CaZn2PBi (Pmmm)

This crystal was built from CaZn2PAs (P2/m; itself a randomly generated crystal) by replacing As by Bi.

Method
The geometry is from PBEsol (VASP, 450 eV cutoff) under symmetry constraints. Values from the machine-learned potential PET-MAD-S 1.6 follow a separate relaxation.

Computing times, on virtual CPUs of a shared server
Method | k-points | One run
PBEsol (VASP) | 9×10×7 | 2.6 min on 1 CPU
r2SCAN+D3(BJ) (VASP) | 9×10×7 | 4.4 min on 4 CPUs
PET-MAD-S 1.6 | n/a | under 1 s on 1 CPU
One run is the wall time to compute the 5-atom cell from scratch, at fixed geometry with those k-points, plus any analysis of its bands, orbitals and charges, which differs between methods.

The cell's proportions changed by 37% as it relaxed. The density of states is a broadened average over interpolated bands, and can be 20% or more from the value at the Fermi level itself. The formation energy's elemental references include orthorhombic P.

Properties
Formation energy (eV/atom): PBEsol gives −0.366, PET-MAD-S 1.6 gives −0.463
Volume per atom (Å³): PBEsol gives 22.79, PET-MAD-S 1.6 gives 23.36
Bulk modulus (GPa): PET-MAD-S 1.6 gives 54
Density of states at E_F (states/eV per atom): PBEsol gives 0.20

It has no band gap in PBEsol.

Stability
At 0 K, PET-MAD-S 1.6 finds it unstable, with imaginary vibration in a supercell of 80 atoms (down to 40i cm⁻¹).

Structure
The crystal is orthorhombic (Pmmm). Its primitive cell in JSON:
{"lattice_angstrom": [[5.4056, 0.0, 0.4177], [0.0, 3.7769, 0.0], [-0.4288, 0.0, 5.5481]], "species": ["P", "Ca", "Zn", "Zn", "Bi"], "fractional": [[0.5, 0.0, 0.5], [0.5, 0.0, 0.0], [0.2276, 0.5, 0.5], [0.7724, 0.5, 0.5], [0.0, 0.5, 0.0]]}